Relaxed structures: Pm-3m LaPb3(110) on P63mc AlN(11-20)

3 cells of LaPb3(110) on 4 of AlN(11-20), with [001] along [0001]; the film is strained by +2.9% and +1.0% in the plane and −1.3% along its normal. The learned potential PET-MAD placed the film on the substrate, for up to three pairs of terminations. DFT then relaxed up to 6 Å on each side of the interface, with the rest of the substrate held and the rest of the film rigid, and the same atoms of each slab alone.

The interface (96 Al, 12 La, 96 N and 36 Pb atoms), relaxed in r2SCAN+rVV10:
240
Lattice="4.9718 0 0 0 21.4883 0 0 0 44.8" pbc="T T F"
N 3.107 0.896 6.84
N 0.623 4.478 6.841
N 3.107 6.269 6.84
N 0.623 9.85 6.841
N 3.107 11.641 6.84
N 0.623 15.223 6.841
N 3.107 17.013 6.84
N 0.623 20.595 6.841
Al 4.869 0.734 7.011
Al 2.385 4.64 7.008
Al 4.869 6.106 7.011
Al 2.385 10.012 7.008
Al 4.869 11.478 7.011
Al 2.385 15.384 7.008
Al 4.869 16.85 7.011
Al 2.385 20.756 7.008
Al 2.488 1.804 8.323
Al 0.001 3.568 8.322
Al 2.488 7.176 8.323
Al 0.001 8.94 8.322
Al 2.488 12.548 8.323
Al 0.001 14.312 8.322
Al 2.488 17.921 8.323
Al 0.001 19.684 8.322
N 0.591 1.79 8.361
N 3.077 3.582 8.359
N 0.591 7.162 8.361
N 3.077 8.954 8.359
N 0.591 12.534 8.361
N 3.077 14.327 8.359
N 0.591 17.906 8.361
N 3.077 19.699 8.359
N 3.063 0.905 9.916
Al 4.963 0.891 9.935
N 0.577 4.468 9.915
Al 2.478 4.482 9.934
N 3.063 6.277 9.916
Al 4.963 6.263 9.935
N 0.577 9.84 9.915
Al 2.478 9.854 9.934
N 3.063 11.649 9.916
Al 4.963 11.635 9.935
N 0.577 15.212 9.915
Al 2.478 15.226 9.934
N 3.063 17.021 9.916
Al 4.963 17.007 9.935
N 0.577 20.584 9.915
Al 2.478 20.598 9.934
N 0.582 1.79 11.468
Al 2.478 1.794 11.47
N 3.068 3.582 11.468
Al 4.963 3.579 11.47
N 0.582 7.162 11.468
Al 2.478 7.166 11.47
N 3.068 8.954 11.468
Al 4.963 8.951 11.47
N 0.582 12.534 11.468
Al 2.478 12.538 11.47
N 3.068 14.326 11.468
Al 4.963 14.323 11.47
N 0.582 17.906 11.468
Al 2.478 17.91 11.47
N 3.068 19.698 11.468
Al 4.963 19.695 11.47
N 3.066 0.895 13.017
Al 4.963 0.895 13.017
N 0.58 4.477 13.017
Al 2.478 4.477 13.017
N 3.066 6.267 13.017
Al 4.963 6.267 13.017
N 0.58 9.849 13.017
Al 2.478 9.849 13.017
N 3.066 11.639 13.017
Al 4.963 11.639 13.017
N 0.58 15.221 13.017
Al 2.478 15.221 13.017
N 3.066 17.012 13.017
Al 4.963 17.012 13.017
N 0.58 20.593 13.017
Al 2.478 20.593 13.017
N 0.58 1.791 14.567
Al 2.478 1.791 14.567
N 3.066 3.581 14.567
Al 4.963 3.581 14.567
N 0.58 7.163 14.567
Al 2.478 7.163 14.567
N 3.066 8.954 14.567
Al 4.963 8.954 14.567
N 0.58 12.535 14.567
Al 2.478 12.535 14.567
N 3.066 14.326 14.567
Al 4.963 14.326 14.567
N 0.58 17.907 14.567
Al 2.478 17.907 14.567
N 3.066 19.698 14.567
Al 4.963 19.698 14.567
N 3.066 0.895 16.118
Al 4.963 0.895 16.118
N 0.58 4.477 16.118
Al 2.478 4.477 16.118
N 3.066 6.267 16.118
Al 4.963 6.267 16.118
N 0.58 9.849 16.118
Al 2.478 9.849 16.118
N 3.066 11.639 16.118
Al 4.963 11.639 16.118
N 0.58 15.221 16.118
Al 2.478 15.221 16.118
N 3.066 17.012 16.118
Al 4.963 17.012 16.118
N 0.58 20.593 16.118
Al 2.478 20.593 16.118
N 0.58 1.791 17.669
Al 2.478 1.791 17.669
N 3.066 3.581 17.669
Al 4.963 3.581 17.669
N 0.58 7.163 17.669
Al 2.478 7.163 17.669
N 3.066 8.954 17.669
Al 4.963 8.954 17.669
N 0.58 12.535 17.669
Al 2.478 12.535 17.669
N 3.066 14.326 17.669
Al 4.963 14.326 17.669
N 0.58 17.907 17.669
Al 2.478 17.907 17.669
N 3.066 19.698 17.669
Al 4.963 19.698 17.669
N 3.068 0.888 19.209
Al 4.965 0.898 19.223
N 0.599 4.476 19.227
Al 2.495 4.475 19.223
Al 0.02 6.265 19.233
N 3.094 6.263 19.2
N 0.591 9.846 19.224
Al 2.489 9.854 19.221
N 3.067 11.647 19.218
Al 4.965 11.639 19.221
N 0.561 15.222 19.224
Al 2.461 15.225 19.234
N 3.041 17.015 19.232
Al 4.939 17.014 19.22
N 0.567 20.591 19.224
Al 2.465 20.587 19.225
Al 2.491 1.806 20.736
Al 2.529 7.164 20.722
N 0.596 1.794 20.764
Al 0.027 3.591 20.801
N 3.098 3.591 20.765
N 0.635 7.155 20.796
Al 0.033 8.952 20.791
N 3.104 8.953 20.76
N 0.569 12.545 20.761
Al 2.464 12.552 20.758
Al 4.932 14.336 20.77
N 3.028 14.351 20.816
N 0.527 17.9 20.764
Al 2.421 17.9 20.793
N 3.022 19.695 20.79
Al 4.924 19.689 20.766
Al 0.006 0.902 22.343
N 3.091 0.891 22.281
N 3.175 6.253 22.27
N 0.647 9.868 22.332
Al 2.541 9.86 22.333
Al 0.006 11.645 22.341
N 3.092 11.633 22.281
N 0.505 15.256 22.345
N 0.523 20.602 22.325
Al 2.412 20.625 22.329
N 0.661 4.473 22.373
Al 2.554 4.479 22.36
Al 0.093 6.256 22.398
Al 2.398 15.237 22.414
N 2.985 17.027 22.381
Al 4.881 17.045 22.365
Al 2.529 7.342 23.548
Al 2.463 1.962 23.636
Al 4.778 14.22 23.7
N 0.695 1.723 23.849
N 3.207 3.571 23.821
N 3.221 8.951 23.823
Al 2.39 12.485 23.763
N 0.574 12.616 23.803
N 0.494 17.995 23.796
Al 4.761 19.624 23.756
Al 0.047 3.479 23.905
N 0.752 7.194 23.928
Al 0.076 8.983 23.906
N 2.981 14.267 23.949
Al 2.31 18.023 23.857
N 2.945 19.824 23.928
Pb 1.762 10.535 25.914
La 2.14 20.976 26
Pb 1.552 3.644 26.312
La 2.156 14.052 26.324
La 1.307 7.139 26.394
Pb 2.233 17.461 26.501
Pb 4.305 1.597 27.673
Pb 4.585 19.406 27.691
Pb 4.446 12.259 27.831
Pb 4.044 5.172 27.858
Pb 4.054 8.906 27.854
Pb 4.595 15.873 27.866
Pb 1.916 21.333 29.492
La 1.799 3.374 29.628
La 1.809 10.588 29.578
Pb 1.79 7.014 29.686
Pb 1.919 14.133 29.667
La 1.908 17.755 29.66
Pb 4.339 1.607 31.264
Pb 4.34 5.2 31.259
Pb 4.339 8.77 31.264
Pb 4.34 12.363 31.259
Pb 4.339 15.933 31.264
Pb 4.34 19.525 31.259
Pb 1.853 3.403 32.98
La 1.854 6.984 32.981
Pb 1.853 10.566 32.98
La 1.854 14.146 32.981
Pb 1.853 17.728 32.98
La 1.854 21.309 32.981
Pb 4.347 1.612 34.704
Pb 4.342 5.202 34.7
Pb 4.347 8.774 34.704
Pb 4.342 12.365 34.7
Pb 4.347 15.937 34.704
Pb 4.342 19.528 34.7
La 1.854 3.412 36.337
La 1.854 10.574 36.337
La 1.854 17.737 36.337
Pb 1.851 6.989 36.614
Pb 1.851 14.152 36.614
Pb 1.851 21.314 36.614
Pb 4.336 1.466 38.026
Pb 4.34 5.342 38.016
Pb 4.336 8.628 38.026
Pb 4.34 12.505 38.016
Pb 4.336 15.791 38.026
Pb 4.34 19.668 38.016

The strained slab of Pm-3m LaPb3(110) alone (12 La and 36 Pb atoms), relaxed in r2SCAN+rVV10:
48
Lattice="4.9718 0 0 0 21.4883 0 0 0 25.6" pbc="T T F"
Pb 1.833 3.478 6.897
Pb 1.833 10.641 6.898
Pb 1.833 17.802 6.897
La 1.829 7.058 7.302
La 1.828 14.22 7.302
La 1.828 21.382 7.301
Pb 4.315 1.816 8.516
Pb 4.315 5.132 8.52
Pb 4.315 8.98 8.517
Pb 4.315 12.295 8.519
Pb 4.315 16.144 8.515
Pb 4.315 19.457 8.519
La 1.829 3.468 10.416
La 1.829 10.631 10.416
La 1.829 17.795 10.417
Pb 1.832 7.053 10.47
Pb 1.832 14.215 10.47
Pb 1.832 21.378 10.47
Pb 4.317 5.263 12.049
Pb 4.317 12.425 12.049
Pb 4.317 19.588 12.049
Pb 4.315 1.67 12.053
Pb 4.315 8.833 12.053
Pb 4.315 15.995 12.053
Pb 1.83 3.466 13.77
La 1.83 7.046 13.771
Pb 1.83 10.628 13.77
La 1.83 14.209 13.771
Pb 1.83 17.791 13.77
La 1.83 21.372 13.771
Pb 4.323 1.675 15.494
Pb 4.319 5.265 15.489
Pb 4.323 8.837 15.494
Pb 4.319 12.428 15.489
Pb 4.323 16 15.494
Pb 4.319 19.591 15.489
La 1.831 3.474 17.127
La 1.831 10.637 17.127
La 1.831 17.8 17.127
Pb 1.828 7.052 17.404
Pb 1.828 14.214 17.404
Pb 1.828 21.377 17.404
Pb 4.313 1.528 18.816
Pb 4.316 5.405 18.806
Pb 4.313 8.691 18.816
Pb 4.316 12.568 18.806
Pb 4.313 15.854 18.816
Pb 4.316 19.731 18.806

The interface (96 Al, 12 La, 96 N and 36 Pb atoms), relaxed in r2SCAN+rVV10:
240
Lattice="4.9718 0 0 0 21.4883 0 0 0 44.8" pbc="T T F"
N 3.107 0.896 6.551
N 0.623 4.478 6.552
N 3.107 6.269 6.551
N 0.623 9.85 6.552
N 3.107 11.641 6.551
N 0.623 15.223 6.552
N 3.107 17.013 6.551
N 0.623 20.595 6.552
Al 4.869 0.734 6.722
Al 2.385 4.64 6.719
Al 4.869 6.106 6.722
Al 2.385 10.012 6.719
Al 4.869 11.478 6.722
Al 2.385 15.384 6.719
Al 4.869 16.85 6.722
Al 2.385 20.756 6.719
Al 2.488 1.804 8.034
Al 0.001 3.568 8.033
Al 2.488 7.176 8.034
Al 0.001 8.94 8.033
Al 2.488 12.548 8.034
Al 0.001 14.312 8.033
Al 2.488 17.921 8.034
Al 0.001 19.684 8.033
N 0.591 1.79 8.071
N 3.077 3.582 8.069
N 0.591 7.162 8.071
N 3.077 8.954 8.069
N 0.591 12.534 8.071
N 3.077 14.327 8.069
N 0.591 17.906 8.071
N 3.077 19.699 8.069
N 3.063 0.905 9.627
Al 4.963 0.891 9.646
N 0.577 4.468 9.626
Al 2.478 4.482 9.645
N 3.063 6.277 9.627
Al 4.963 6.263 9.646
N 0.577 9.84 9.626
Al 2.478 9.854 9.645
N 3.063 11.649 9.627
Al 4.963 11.635 9.646
N 0.577 15.212 9.626
Al 2.478 15.226 9.645
N 3.063 17.021 9.627
Al 4.963 17.007 9.646
N 0.577 20.584 9.626
Al 2.478 20.598 9.645
N 0.582 1.79 11.179
Al 2.478 1.794 11.181
N 3.068 3.582 11.178
Al 4.963 3.579 11.181
N 0.582 7.162 11.179
Al 2.478 7.166 11.181
N 3.068 8.954 11.178
Al 4.963 8.951 11.181
N 0.582 12.534 11.179
Al 2.478 12.538 11.181
N 3.068 14.326 11.178
Al 4.963 14.323 11.181
N 0.582 17.906 11.179
Al 2.478 17.91 11.181
N 3.068 19.698 11.178
Al 4.963 19.695 11.181
N 3.066 0.895 12.728
Al 4.963 0.895 12.728
N 0.58 4.477 12.728
Al 2.478 4.477 12.728
N 3.066 6.267 12.728
Al 4.963 6.267 12.728
N 0.58 9.849 12.728
Al 2.478 9.849 12.728
N 3.066 11.639 12.728
Al 4.963 11.639 12.728
N 0.58 15.221 12.728
Al 2.478 15.221 12.728
N 3.066 17.012 12.728
Al 4.963 17.012 12.728
N 0.58 20.593 12.728
Al 2.478 20.593 12.728
N 0.58 1.791 14.278
Al 2.478 1.791 14.278
N 3.066 3.581 14.278
Al 4.963 3.581 14.278
N 0.58 7.163 14.278
Al 2.478 7.163 14.278
N 3.066 8.954 14.278
Al 4.963 8.954 14.278
N 0.58 12.535 14.278
Al 2.478 12.535 14.278
N 3.066 14.326 14.278
Al 4.963 14.326 14.278
N 0.58 17.907 14.278
Al 2.478 17.907 14.278
N 3.066 19.698 14.278
Al 4.963 19.698 14.278
N 3.066 0.895 15.829
Al 4.963 0.895 15.829
N 0.58 4.477 15.829
Al 2.478 4.477 15.829
N 3.066 6.267 15.829
Al 4.963 6.267 15.829
N 0.58 9.849 15.829
Al 2.478 9.849 15.829
N 3.066 11.639 15.829
Al 4.963 11.639 15.829
N 0.58 15.221 15.829
Al 2.478 15.221 15.829
N 3.066 17.012 15.829
Al 4.963 17.012 15.829
N 0.58 20.593 15.829
Al 2.478 20.593 15.829
N 0.58 1.791 17.38
Al 2.478 1.791 17.38
N 3.066 3.581 17.38
Al 4.963 3.581 17.38
N 0.58 7.163 17.38
Al 2.478 7.163 17.38
N 3.066 8.954 17.38
Al 4.963 8.954 17.38
N 0.58 12.535 17.38
Al 2.478 12.535 17.38
N 3.066 14.326 17.38
Al 4.963 14.326 17.38
N 0.58 17.907 17.38
Al 2.478 17.907 17.38
N 3.066 19.698 17.38
Al 4.963 19.698 17.38
N 3.076 0.888 18.927
Al 4.971 0.891 18.917
N 0.588 4.483 18.929
Al 2.485 4.477 18.939
N 3.067 6.268 18.935
Al 4.964 6.269 18.932
N 0.569 9.852 18.925
Al 2.465 9.852 18.924
N 3.054 11.643 18.919
Al 4.948 11.64 18.917
N 0.565 15.224 18.934
Al 2.464 15.225 18.947
Al 4.953 17.015 18.936
N 0.578 20.583 18.943
N 3.053 17.019 18.954
Al 2.48 20.584 18.953
N 0.612 1.804 20.434
N 0.55 12.546 20.449
Al 2.442 12.55 20.449
Al 2.507 1.802 20.475
Al 0.017 3.595 20.488
N 3.09 3.597 20.492
N 0.571 7.168 20.484
Al 2.468 7.168 20.478
N 3.047 8.952 20.459
Al 4.94 8.955 20.471
N 3.029 14.347 20.524
Al 4.932 14.335 20.487
N 0.558 17.897 20.493
Al 2.456 17.9 20.522
N 3.055 19.693 20.528
Al 4.956 19.69 20.501
Al 0.042 0.89 21.962
N 3.133 0.885 22.013
N 0.633 4.527 22.039
Al 4.954 6.293 22.044
Al 2.449 9.843 22.026
N 0.558 9.856 22.011
N 3.039 11.616 21.964
Al 4.918 11.631 21.992
Al 2.529 4.489 22.087
N 3.061 6.289 22.064
N 0.527 15.239 22.05
Al 2.423 15.208 22.136
N 3.028 17.011 22.129
Al 4.926 17.03 22.063
N 0.582 20.592 22.053
Al 2.479 20.606 22.108
N 0.767 1.846 23.369
Al 2.37 12.524 23.416
Al 2.604 1.872 23.523
Al 0.07 3.53 23.524
Al 2.381 7.301 23.495
N 3.062 8.967 23.52
N 0.54 12.569 23.452
Al 4.848 14.258 23.524
N 0.56 17.987 23.544
N 3.221 3.604 23.566
N 0.536 7.2 23.605
Al 4.88 8.998 23.559
Al 2.395 18.026 23.59
Al 4.882 19.724 23.598
N 2.991 14.237 23.673
N 3.025 19.749 23.7
Pb 4.879 0.833 25.225
Pb 0.107 16.391 25.345
Pb 1.026 10.961 25.411
La 4.854 6.071 25.584
La 2.47 13.986 26.198
La 2.528 20.579 26.214
Pb 1.819 3.34 26.322
Pb 2.481 8.315 26.431
Pb 2.562 17.354 26.722
Pb 4.794 11.925 28.126
Pb 4.873 0.976 28.337
Pb 4.907 8.319 28.309
Pb 4.955 19.063 28.312
Pb 4.875 15.257 28.377
Pb 4.738 4.498 28.518
Pb 2.312 6.361 29.7
Pb 2.288 13.524 29.847
Pb 2.394 20.666 29.927
La 2.372 10.05 30.042
La 2.346 2.685 30.072
La 2.38 17.075 30.055
Pb 4.859 0.965 31.726
Pb 4.861 4.558 31.721
Pb 4.859 8.128 31.726
Pb 4.861 11.721 31.721
Pb 4.859 15.291 31.726
Pb 4.861 18.883 31.721
Pb 2.376 2.733 33.376
La 2.37 6.328 33.41
Pb 2.376 9.896 33.376
La 2.37 13.491 33.41
Pb 2.376 17.058 33.376
La 2.37 20.654 33.41
Pb 4.86 0.968 35.133
Pb 4.86 8.131 35.133
Pb 4.86 15.294 35.133
Pb 4.859 4.736 35.186
Pb 4.859 11.899 35.186
Pb 4.859 19.061 35.186
La 2.371 2.718 36.672
La 2.371 9.881 36.672
La 2.371 17.043 36.672
Pb 2.375 6.24 37.238
Pb 2.375 13.403 37.238
Pb 2.375 20.565 37.238
Pb 4.855 4.426 38.3
Pb 4.855 11.588 38.3
Pb 4.855 18.751 38.3

The strained slab of Pm-3m LaPb3(110) alone (12 La and 36 Pb atoms), relaxed in r2SCAN+rVV10:
48
Lattice="4.9718 0 0 0 21.4883 0 0 0 26.88" pbc="T T F"
Pb 4.435 1.214 6.915
Pb 4.438 8.375 6.915
Pb 4.43 15.538 6.915
Pb 1.951 2.97 7.864
Pb 1.955 10.131 7.864
Pb 1.944 17.293 7.867
La 1.947 6.492 8.461
La 1.946 13.654 8.461
La 1.945 20.819 8.46
Pb 4.43 1.29 10.013
Pb 4.432 4.738 10.037
Pb 4.43 8.453 10.013
Pb 4.432 11.901 10.037
Pb 4.433 15.616 10.013
Pb 4.431 19.065 10.037
La 1.946 2.949 11.743
La 1.946 10.112 11.743
La 1.947 17.275 11.744
Pb 1.947 6.535 11.751
Pb 1.947 13.699 11.751
Pb 1.946 20.861 11.751
Pb 4.432 4.783 13.446
Pb 4.432 11.946 13.446
Pb 4.432 19.109 13.446
Pb 4.431 1.19 13.451
Pb 4.431 8.353 13.451
Pb 4.431 15.516 13.451
Pb 1.948 2.958 15.101
La 1.941 6.553 15.135
Pb 1.948 10.121 15.101
La 1.941 13.716 15.135
Pb 1.948 17.283 15.101
La 1.941 20.879 15.135
Pb 4.432 1.193 16.858
Pb 4.43 4.961 16.911
Pb 4.432 8.356 16.858
Pb 4.43 12.124 16.911
Pb 4.432 15.519 16.858
Pb 4.43 19.287 16.911
La 1.943 2.943 18.397
La 1.943 10.106 18.397
La 1.943 17.268 18.397
Pb 1.946 6.465 18.963
Pb 1.946 13.628 18.963
Pb 1.946 20.79 18.963
Pb 4.427 4.651 20.025
Pb 4.427 11.814 20.025
Pb 4.427 18.976 20.025

The interface (96 Al, 12 La, 96 N and 36 Pb atoms), relaxed in r2SCAN+rVV10:
240
Lattice="4.9718 0 0 0 21.4883 0 0 0 44.8" pbc="T T F"
N 3.107 0.896 6.771
N 0.623 4.478 6.772
N 3.107 6.269 6.771
N 0.623 9.85 6.772
N 3.107 11.641 6.771
N 0.623 15.223 6.772
N 3.107 17.013 6.771
N 0.623 20.595 6.772
Al 4.869 0.734 6.943
Al 2.385 4.64 6.94
Al 4.869 6.106 6.943
Al 2.385 10.012 6.94
Al 4.869 11.478 6.943
Al 2.385 15.384 6.94
Al 4.869 16.85 6.943
Al 2.385 20.756 6.94
N 0.591 1.79 8.292
Al 2.488 1.804 8.255
Al 0.001 3.568 8.254
N 3.077 3.582 8.29
N 0.591 7.162 8.292
Al 2.488 7.176 8.255
Al 0.001 8.94 8.254
N 3.077 8.954 8.29
N 0.591 12.534 8.292
Al 2.488 12.548 8.255
Al 0.001 14.312 8.254
N 3.077 14.327 8.29
N 0.591 17.906 8.292
Al 2.488 17.921 8.255
Al 0.001 19.684 8.254
N 3.077 19.699 8.29
N 3.063 0.905 9.848
N 0.577 4.468 9.847
N 3.063 6.277 9.848
N 0.577 9.84 9.847
N 3.063 11.649 9.848
N 0.577 15.212 9.847
N 3.063 17.021 9.848
N 0.577 20.584 9.847
Al 4.963 0.891 9.867
Al 2.478 4.482 9.866
Al 4.963 6.263 9.867
Al 2.478 9.854 9.866
Al 4.963 11.635 9.867
Al 2.478 15.226 9.866
Al 4.963 17.007 9.867
Al 2.478 20.598 9.866
N 0.582 1.79 11.4
Al 2.478 1.794 11.402
N 3.068 3.582 11.399
Al 4.963 3.579 11.402
N 0.582 7.162 11.4
Al 2.478 7.166 11.402
N 3.068 8.954 11.399
Al 4.963 8.951 11.402
N 0.582 12.534 11.4
Al 2.478 12.538 11.402
N 3.068 14.326 11.399
Al 4.963 14.323 11.402
N 0.582 17.906 11.4
Al 2.478 17.91 11.402
N 3.068 19.698 11.399
Al 4.963 19.695 11.402
N 3.066 0.895 12.948
Al 4.963 0.895 12.948
N 0.58 4.477 12.948
Al 2.478 4.477 12.948
N 3.066 6.267 12.948
Al 4.963 6.267 12.948
N 0.58 9.849 12.948
Al 2.478 9.849 12.948
N 3.066 11.639 12.948
Al 4.963 11.639 12.948
N 0.58 15.221 12.948
Al 2.478 15.221 12.948
N 3.066 17.012 12.948
Al 4.963 17.012 12.948
N 0.58 20.593 12.948
Al 2.478 20.593 12.948
N 0.58 1.791 14.499
Al 2.478 1.791 14.499
N 3.066 3.581 14.499
Al 4.963 3.581 14.499
N 0.58 7.163 14.499
Al 2.478 7.163 14.499
N 3.066 8.954 14.499
Al 4.963 8.954 14.499
N 0.58 12.535 14.499
Al 2.478 12.535 14.499
N 3.066 14.326 14.499
Al 4.963 14.326 14.499
N 0.58 17.907 14.499
Al 2.478 17.907 14.499
N 3.066 19.698 14.499
Al 4.963 19.698 14.499
N 3.066 0.895 16.05
Al 4.963 0.895 16.05
N 0.58 4.477 16.05
Al 2.478 4.477 16.05
N 3.066 6.267 16.05
Al 4.963 6.267 16.05
N 0.58 9.849 16.05
Al 2.478 9.849 16.05
N 3.066 11.639 16.05
Al 4.963 11.639 16.05
N 0.58 15.221 16.05
Al 2.478 15.221 16.05
N 3.066 17.012 16.05
Al 4.963 17.012 16.05
N 0.58 20.593 16.05
Al 2.478 20.593 16.05
N 0.58 1.791 17.601
Al 2.478 1.791 17.601
N 3.066 3.581 17.601
Al 4.963 3.581 17.601
N 0.58 7.163 17.601
Al 2.478 7.163 17.601
N 3.066 8.954 17.601
Al 4.963 8.954 17.601
N 0.58 12.535 17.601
Al 2.478 12.535 17.601
N 3.066 14.326 17.601
Al 4.963 14.326 17.601
N 0.58 17.907 17.601
Al 2.478 17.907 17.601
N 3.066 19.698 17.601
Al 4.963 19.698 17.601
N 0.581 4.476 19.145
Al 2.476 4.478 19.147
N 3.065 6.268 19.146
Al 4.961 6.267 19.144
Al 4.963 11.638 19.149
Al 4.966 17.012 19.145
N 3.068 0.893 19.158
Al 4.967 0.895 19.158
N 0.577 9.853 19.154
Al 2.474 9.85 19.157
N 3.066 11.644 19.157
N 0.581 15.217 19.161
Al 2.482 15.214 19.168
N 3.068 17.007 19.155
N 0.58 20.591 19.16
Al 2.478 20.592 19.161
N 0.583 1.782 20.713
Al 2.48 1.791 20.702
N 3.07 3.579 20.693
Al 4.968 3.577 20.693
N 0.575 7.176 20.671
Al 2.467 7.181 20.679
N 3.055 8.975 20.721
Al 4.956 8.959 20.708
N 0.58 12.525 20.7
Al 2.474 12.529 20.704
Al 0 14.313 20.709
N 3.07 14.323 20.744
N 0.583 17.916 20.684
Al 2.477 17.916 20.691
N 3.062 19.709 20.727
Al 4.965 19.713 20.724
N 0.596 4.508 22.214
Al 2.486 4.506 22.234
N 3.075 6.278 22.22
Al 4.964 6.281 22.239
N 3.087 16.99 22.248
Al 4.969 17.008 22.22
Al 0.007 0.913 22.307
N 3.083 0.906 22.29
Al 2.461 9.846 22.311
N 0.568 9.86 22.281
N 3.073 11.635 22.282
Al 4.962 11.633 22.27
N 0.604 15.236 22.256
Al 2.498 15.218 22.322
N 0.581 20.612 22.294
Al 2.477 20.606 22.309
Al 2.453 1.958 23.682
Al 4.943 3.628 23.746
N 0.595 7.179 23.711
Al 2.405 7.231 23.668
Al 4.891 8.86 23.748
N 0.621 12.615 23.696
Al 2.438 12.64 23.691
N 0.613 17.937 23.677
Al 2.445 17.98 23.671
N 0.63 1.905 23.751
N 3.114 3.656 23.775
N 3.068 8.932 23.821
Al 0 14.335 23.768
N 3.09 19.669 23.803
Al 4.921 19.665 23.812
N 3.118 14.336 23.916
Pb 1.769 4.995 25.562
Pb 0.705 16.707 25.707
Pb 1.67 20.262 25.912
Pb 1.611 9.265 26
Pb 0.825 12.283 26.165
Pb 1.074 1.829 26.275
La 3.129 14.672 26.457
Pb 3.6 18.082 27.612
Pb 3.615 3.595 27.734
La 3.587 7.141 27.81
Pb 3.582 10.871 27.803
La 3.712 0.116 27.991
Pb 1.15 16.144 29.239
Pb 1.148 5.344 29.321
Pb 1.153 19.681 29.444
Pb 1.135 8.962 29.493
Pb 1.271 12.831 29.515
Pb 1.224 1.852 29.63
Pb 3.674 0.08 31.187
La 3.675 3.661 31.188
Pb 3.674 7.243 31.187
La 3.675 10.824 31.188
Pb 3.674 14.406 31.187
La 3.675 17.987 31.188
Pb 1.188 1.866 32.906
Pb 1.189 5.459 32.901
Pb 1.188 9.029 32.906
Pb 1.189 12.621 32.901
Pb 1.188 16.192 32.906
Pb 1.189 19.784 32.901
Pb 3.681 3.665 34.458
Pb 3.681 10.828 34.458
Pb 3.681 17.991 34.458
La 3.669 0.083 34.56
La 3.669 7.246 34.56
La 3.669 14.409 34.56
Pb 1.187 1.721 36.475
Pb 1.186 5.63 36.479
Pb 1.187 8.883 36.475
Pb 1.186 12.793 36.479
Pb 1.187 16.046 36.475
Pb 1.186 19.956 36.479
La 3.671 3.678 37.637
La 3.671 10.841 37.637
La 3.671 18.004 37.637
Pb 3.68 0.094 38.162
Pb 3.68 7.257 38.162
Pb 3.68 14.42 38.162

The strained slab of Pm-3m LaPb3(110) alone (12 La and 36 Pb atoms), relaxed in r2SCAN+rVV10:
48
Lattice="4.9718 0 0 0 21.4883 0 0 0 25.6" pbc="T T F"
Pb 1.169 2.097 6.818
Pb 1.168 5.197 6.824
Pb 1.167 9.263 6.821
Pb 1.167 12.361 6.827
Pb 1.168 16.426 6.819
Pb 1.17 19.525 6.823
Pb 3.655 3.647 8.29
Pb 3.653 10.811 8.29
Pb 3.655 17.975 8.289
La 3.657 0.065 8.479
La 3.655 7.227 8.478
La 3.656 14.392 8.478
Pb 1.172 1.813 10.141
Pb 1.171 5.481 10.141
Pb 1.171 8.975 10.141
Pb 1.172 12.644 10.142
Pb 1.171 16.139 10.14
Pb 1.172 19.806 10.142
Pb 3.659 0.067 11.838
La 3.659 3.648 11.84
Pb 3.659 7.23 11.838
La 3.659 10.811 11.84
Pb 3.659 14.393 11.838
La 3.659 17.974 11.84
Pb 1.172 1.853 13.557
Pb 1.174 5.446 13.552
Pb 1.172 9.016 13.557
Pb 1.174 12.608 13.552
Pb 1.172 16.178 13.557
Pb 1.174 19.771 13.552
Pb 3.665 3.652 15.109
Pb 3.665 10.815 15.109
Pb 3.665 17.978 15.109
La 3.654 0.07 15.212
La 3.654 7.233 15.212
La 3.654 14.396 15.212
Pb 1.171 1.707 17.126
Pb 1.17 5.617 17.13
Pb 1.171 8.87 17.126
Pb 1.17 12.78 17.13
Pb 1.171 16.033 17.126
Pb 1.17 19.942 17.13
La 3.655 3.665 18.289
La 3.655 10.828 18.289
La 3.655 17.991 18.289
Pb 3.664 0.081 18.814
Pb 3.664 7.244 18.814
Pb 3.664 14.407 18.814
